Relaxed structures: Pt(001) on La-ended La2SiO5(010) (X1 oxyorthosilicate structure)

The metal film is strained to fit the substrate, and the learned potential PET-MAD placed it. DFT then relaxed the substrate's upper half and the film's two nearest planes, with the rest of the film rigid.

The strained film alone (60 Pt atoms), relaxed in r2SCAN+rVV10:
60
Lattice="2.9526 8.806 0 -14.0626 0 0 0 0 33.4241" pbc="T T F"
Pt -6.241 0.932 21.676
Pt -4.501 7.542 21.723
Pt -6.886 3.38 22.073
Pt -9.739 0.048 22.212
Pt -12.501 0.077 22.244
Pt -4.149 2.767 22.21
Pt -12.46 3.052 22.247
Pt -9.623 3.067 22.238
Pt -9.614 5.943 22.235
Pt -1.031 5.93 22.242
Pt 1.694 5.918 22.242
Pt -6.822 6.06 22.189
Pt -0.954 8.76 22.206
Pt -1.208 0.073 22.254
Pt -1.217 3.006 22.258
Pt -8.195 1.509 23.922
Pt -2.692 4.525 23.889
Pt -5.345 4.557 23.947
Pt -2.631 7.343 23.864
Pt -11.028 1.547 24.007
Pt 0.198 1.54 24.044
Pt -8.178 4.492 24.046
Pt -10.981 7.404 24.044
Pt -5.463 1.499 24.082
Pt -2.628 1.545 24.053
Pt -11.02 4.466 24.056
Pt 0.195 4.456 24.058
Pt -8.189 7.414 24.061
Pt -5.384 7.394 24.077
Pt 0.274 7.393 24.064
Pt -12.507 0.062 25.842
Pt -9.695 0.062 25.842
Pt -6.882 0.062 25.842
Pt -4.07 0.062 25.842
Pt -1.257 0.062 25.842
Pt -12.46 2.998 25.842
Pt -9.648 2.998 25.842
Pt -6.835 2.998 25.842
Pt -4.023 2.998 25.842
Pt -1.21 2.998 25.842
Pt -9.601 5.933 25.842
Pt -6.789 5.933 25.842
Pt -3.976 5.933 25.842
Pt -1.164 5.933 25.842
Pt 1.649 5.933 25.842
Pt -11.077 1.53 27.805
Pt -8.265 1.53 27.805
Pt -5.452 1.53 27.805
Pt -2.64 1.53 27.805
Pt 0.173 1.53 27.805
Pt -11.031 4.465 27.805
Pt -8.218 4.465 27.805
Pt -5.406 4.465 27.805
Pt -2.593 4.465 27.805
Pt 0.219 4.465 27.805
Pt -10.984 7.401 27.805
Pt -8.171 7.401 27.805
Pt -5.359 7.401 27.805
Pt -2.546 7.401 27.805
Pt 0.266 7.401 27.805

The substrate's slab alone (32 La, 80 O and 16 Si atoms), relaxed in r2SCAN+rVV10:
128
Lattice="2.9526 8.806 0 -14.0626 0 0 0 0 33.4241" pbc="T T F"
O -11.446 0.568 5.5
O -4.415 0.568 5.5
O -10.372 7.233 5.8
O -3.341 7.233 5.8
O -6.086 7.459 6.141
O 0.946 7.459 6.141
Si -9.649 8.622 6.276
Si -2.617 8.622 6.276
O -11.961 5.086 6.354
O -4.929 5.086 6.354
La -7.34 4.484 6.644
La -0.308 4.484 6.644
Si -11.773 6.706 6.583
Si -4.742 6.706 6.583
O -6.774 0.803 6.786
O 0.258 0.803 6.786
La -9.475 0.858 6.802
La -2.443 0.858 6.802
O -9.085 3.192 6.811
O -2.054 3.192 6.811
O -8.743 8.224 7.728
O -1.712 8.224 7.728
O -11.491 6.842 8.183
O -4.46 6.842 8.183
La -10.868 4.381 8.369
La -3.837 4.381 8.369
O -8.675 5.584 8.367
O -1.644 5.584 8.367
O -6.275 3.578 8.479
O 0.756 3.578 8.479
O -10.855 1.915 8.947
O -3.824 1.915 8.947
Si -8.63 7.104 8.93
Si -1.599 7.104 8.93
La -13.122 1.282 8.968
La -6.09 1.282 8.968
O -8.483 0.983 9.232
O -1.452 0.983 9.232
O -7.282 7.083 9.864
O -0.251 7.083 9.864
O -9.723 7.59 10.015
O -2.692 7.59 10.015
Si -9.661 1.766 10.079
Si -2.63 1.766 10.079
O -9.311 3.325 10.448
O -2.279 3.325 10.448
La -7.174 4.609 10.467
La -0.143 4.609 10.467
O -11.915 5.282 10.501
O -4.884 5.282 10.501
La -5.06 7.651 10.564
La 1.971 7.651 10.564
O -13.449 0.857 11.379
O -10.022 0.889 11.376
O -6.418 0.857 11.379
O -2.99 0.889 11.376
La -8.581 7.832 12.122
La -1.549 7.832 12.122
O -5.953 3.354 12.268
O 1.079 3.354 12.268
La -10.683 4.519 12.341
La -3.652 4.519 12.341
O -8.417 5.406 12.32
O -1.386 5.406 12.32
Si -13.168 1.774 12.667
Si -6.136 1.774 12.667
O -10.779 6.984 12.775
O -3.748 6.984 12.775
O -6.231 7.571 12.915
O 0.8 7.571 12.915
O -11.915 1.179 13.518
O -4.884 1.179 13.518
O -7.357 1.792 13.766
O -0.325 1.792 13.766
Si -5.001 7.005 13.836
Si 2.03 7.005 13.836
O -9.725 3.321 14.171
O -2.694 3.321 14.171
La -9.559 0.957 14.342
La -2.528 0.957 14.342
La -7.493 4.299 14.269
La -0.462 4.299 14.269
O -12.218 5.434 14.259
O -5.186 5.434 14.259
O -8.228 7.912 15.052
O -1.197 7.912 15.052
O -4.84 7.978 15.122
O 2.192 7.978 15.122
La -13.066 0.975 15.729
La -6.035 0.975 15.729
O -8.937 5.47 15.907
O -1.906 5.47 15.907
O -6.239 3.319 16.047
O 0.792 3.319 16.047
La -11.014 4.144 16.075
La -3.983 4.144 16.075
Si -8.547 6.99 16.335
Si -1.516 6.99 16.335
O -10.794 1.676 16.451
O -3.762 1.676 16.451
O -8.25 1.266 16.901
O -1.218 1.266 16.901
O -9.733 7.793 17.196
O -2.701 7.793 17.196
O -7.369 6.799 17.457
O -0.337 6.799 17.457
Si -9.66 1.666 17.665
Si -2.629 1.666 17.665
O -11.935 5.362 17.801
O -4.903 5.362 17.801
La -5.16 7.662 17.831
La 1.871 7.662 17.831
O -9.619 3.22 18.178
O -2.588 3.22 18.178
La -7.186 4.27 18.257
La -0.154 4.27 18.257
O -9.922 0.523 18.777
O -2.891 0.523 18.777
La -8.765 7.689 19.445
La -1.734 7.689 19.445
O -8.569 5.557 19.736
O -1.538 5.557 19.736
O -10.975 7.181 19.732
O -3.943 7.181 19.732
O -12.797 3.601 19.755
O -5.766 3.601 19.755
La -10.89 4.736 19.773
La -3.859 4.736 19.773

The strained film alone (60 Pt atoms), relaxed in r2SCAN+rVV10:
60
Lattice="2.9526 8.806 0 -14.0626 0 0 0 0 33.4241" pbc="T T F"
Pt -12.76 0.935 22.354
Pt -9.947 0.935 22.354
Pt -7.135 0.935 22.354
Pt -4.322 0.935 22.354
Pt -1.51 0.935 22.354
Pt -12.713 3.871 22.354
Pt -9.9 3.871 22.354
Pt -7.088 3.871 22.354
Pt -4.275 3.871 22.354
Pt -1.463 3.871 22.354
Pt -9.854 6.806 22.354
Pt -7.041 6.806 22.354
Pt -4.229 6.806 22.354
Pt -1.416 6.806 22.354
Pt 1.396 6.806 22.354
Pt -11.329 2.404 24.149
Pt -8.516 2.404 24.149
Pt -5.704 2.404 24.149
Pt -2.891 2.404 24.149
Pt -0.079 2.404 24.149
Pt -11.282 5.34 24.149
Pt -8.47 5.34 24.149
Pt -5.657 5.34 24.149
Pt -2.845 5.34 24.149
Pt -0.032 5.34 24.149
Pt -11.235 8.275 24.149
Pt -8.423 8.275 24.149
Pt -5.61 8.275 24.149
Pt -2.798 8.275 24.149
Pt 0.015 8.275 24.149
Pt -12.756 0.939 25.957
Pt -9.944 0.939 25.957
Pt -7.131 0.939 25.957
Pt -4.319 0.939 25.957
Pt -1.506 0.939 25.957
Pt -12.71 3.874 25.957
Pt -9.897 3.874 25.957
Pt -7.085 3.874 25.957
Pt -4.272 3.874 25.957
Pt -1.46 3.874 25.957
Pt -9.85 6.81 25.957
Pt -7.038 6.81 25.957
Pt -4.225 6.81 25.957
Pt -1.413 6.81 25.957
Pt 1.4 6.81 25.957
Pt -11.327 2.407 27.92
Pt -8.514 2.407 27.92
Pt -5.702 2.407 27.92
Pt -2.889 2.407 27.92
Pt -0.077 2.407 27.92
Pt -11.28 5.342 27.92
Pt -8.468 5.342 27.92
Pt -5.655 5.342 27.92
Pt -2.842 5.342 27.92
Pt -0.03 5.342 27.92
Pt -11.233 8.277 27.92
Pt -8.421 8.277 27.92
Pt -5.608 8.277 27.92
Pt -2.796 8.277 27.92
Pt 0.017 8.277 27.92
